Relaxed surfaces of OCdIn39Bi39 (Pm)

Miller indices refer to the conventional cell with roughly a = 9.7 Å, b = 9.7 Å, c = 25.9 Å, beta = 90.1°. A slab's termination, or an adsorbate's site, needn't be the most stable one. Unless it was free, the lattice is the bulk crystal's, which may come from another functional.

A (001) slab (39 Bi, 1 Cd, 39 In and 1 O atoms), relaxed in r2SCAN+rVV10 with the first 48 atoms held:
80
Lattice="9.6672 0 0 0 9.6541 0 0 0 39.0831" pbc="T T F"
Bi 4.847 0 12.323
Bi 4.839 4.827 12.308
Bi 9.664 4.827 12.322
Bi 0.001 0 12.403
In 4.834 2.414 14.232
In 2.421 4.827 14.23
In 7.251 4.827 14.231
In 4.834 7.24 14.232
In 2.44 0 14.268
In 7.237 0 14.273
In 0.007 2.433 14.277
In 0.007 7.221 14.277
Bi 2.437 2.426 16.162
Bi 7.239 2.427 16.155
Bi 2.437 7.228 16.162
Bi 7.239 7.227 16.155
Bi 0.005 0 17.566
Bi 4.835 0 17.584
Bi 0.006 4.827 17.582
Bi 4.834 4.827 17.599
In 2.414 0 19.477
In 7.26 0 19.475
In 0.004 2.409 19.478
In 4.837 2.412 19.5
In 2.418 4.827 19.498
In 7.257 4.827 19.495
In 0.004 7.245 19.478
In 4.837 7.242 19.5
Bi 2.41 2.403 21.395
Bi 7.264 2.404 21.394
Bi 2.41 7.251 21.395
Bi 7.264 7.25 21.394
Bi 0.004 0 22.834
Bi 4.839 0 22.801
Bi 0.002 4.827 22.803
Bi 4.84 4.827 22.766
In 2.429 0 24.728
In 7.246 0 24.729
In 0.002 2.421 24.731
In 4.838 2.427 24.686
In 2.435 4.827 24.685
In 7.241 4.827 24.689
In 0.002 7.233 24.731
In 4.838 7.227 24.686
Bi 2.445 2.437 26.616
Bi 7.229 2.435 26.619
Bi 2.445 7.217 26.616
Bi 7.229 7.22 26.619
Bi 4.825 4.827 7.209
Bi 4.862 0 7.328
Bi 9.643 4.827 7.262
O 9.646 0 8.623
In 2.409 4.827 8.999
Cd 7.227 4.827 9.034
In 2.235 0 9.077
In 7.409 0 9.12
In 9.633 2.32 9.084
In 4.883 2.454 9.072
In 4.883 7.2 9.072
In 9.633 7.334 9.084
Bi 2.432 2.441 10.951
Bi 7.25 2.418 11.024
Bi 2.432 7.213 10.951
Bi 7.25 7.236 11.024
Bi 0.004 0 28
Bi 4.836 0 28.007
Bi 0.005 4.827 28.006
Bi 4.836 4.827 28.02
In 2.418 0 29.925
In 7.257 0 29.924
In 0.005 2.411 29.927
In 4.837 2.41 29.947
In 2.416 4.827 29.944
In 7.258 4.827 29.942
In 0.005 7.243 29.927
In 4.837 7.244 29.947
Bi 2.414 2.407 31.774
Bi 7.261 2.408 31.772
Bi 2.414 7.247 31.774
Bi 7.261 7.246 31.772

A (001) slab (39 Bi, 1 Cd, 39 In and 1 O atoms), relaxed in r2SCAN+rVV10 with the first 48 atoms held:
80
Lattice="9.6672 0 0 0 9.6541 0 0 0 38.9961" pbc="T T F"
Bi 0.009 0 12.387
Bi 4.836 0 12.489
Bi 0.006 4.827 12.494
Bi 4.839 4.827 12.653
In 2.384 0 14.342
In 7.29 0 14.333
In 9.663 2.376 14.336
In 9.663 7.278 14.336
In 4.833 2.366 14.492
In 2.373 4.827 14.492
In 7.3 4.827 14.493
In 4.833 7.288 14.492
Bi 2.337 2.347 16.317
Bi 7.32 2.34 16.315
Bi 2.337 7.307 16.317
Bi 7.32 7.314 16.315
Bi 0.004 4.827 17.615
Bi 4.852 4.827 17.601
Bi 4.843 0 17.659
O 9.637 0 18.901
In 2.218 0 19.332
In 7.409 0 19.411
In 9.632 2.276 19.359
In 9.632 7.378 19.359
In 4.873 2.435 19.509
In 2.412 4.827 19.469
Cd 7.255 4.827 19.52
In 4.873 7.219 19.509
Bi 2.377 2.376 21.299
Bi 2.377 7.278 21.299
Bi 7.302 2.379 21.359
Bi 7.302 7.275 21.359
Bi 4.847 0 22.694
Bi 4.839 4.827 22.679
Bi 9.664 4.827 22.693
Bi 0.001 0 22.774
In 2.44 0 24.64
In 7.237 0 24.644
In 0.007 2.433 24.649
In 4.834 2.414 24.603
In 2.421 4.827 24.602
In 7.251 4.827 24.603
In 0.007 7.221 24.649
In 4.834 7.24 24.603
Bi 2.437 2.426 26.533
Bi 7.239 2.427 26.526
Bi 2.437 7.228 26.533
Bi 7.239 7.227 26.526
Bi 4.833 0 7.338
Bi 4.838 4.827 7.289
Bi 9.666 4.827 7.338
Bi 0.004 0 7.363
In 2.434 4.827 9.145
In 2.423 0 9.193
In 7.247 0 9.189
In 0.002 2.419 9.194
In 4.836 2.43 9.15
In 7.236 4.827 9.15
In 0.002 7.236 9.194
In 4.836 7.224 9.15
Bi 2.443 2.438 11.101
Bi 7.23 2.434 11.102
Bi 2.443 7.216 11.101
Bi 7.23 7.22 11.102
Bi 0.006 0 27.917
Bi 4.837 0 27.928
Bi 0.011 4.827 27.929
Bi 4.833 4.827 27.943
In 2.418 0 29.847
In 7.258 0 29.846
In 0.006 2.411 29.85
In 4.836 2.411 29.868
In 2.419 4.827 29.869
In 7.258 4.827 29.859
In 0.006 7.244 29.85
In 4.836 7.244 29.868
Bi 2.415 2.405 31.698
Bi 7.261 2.41 31.693
Bi 2.415 7.249 31.698
Bi 7.261 7.244 31.693
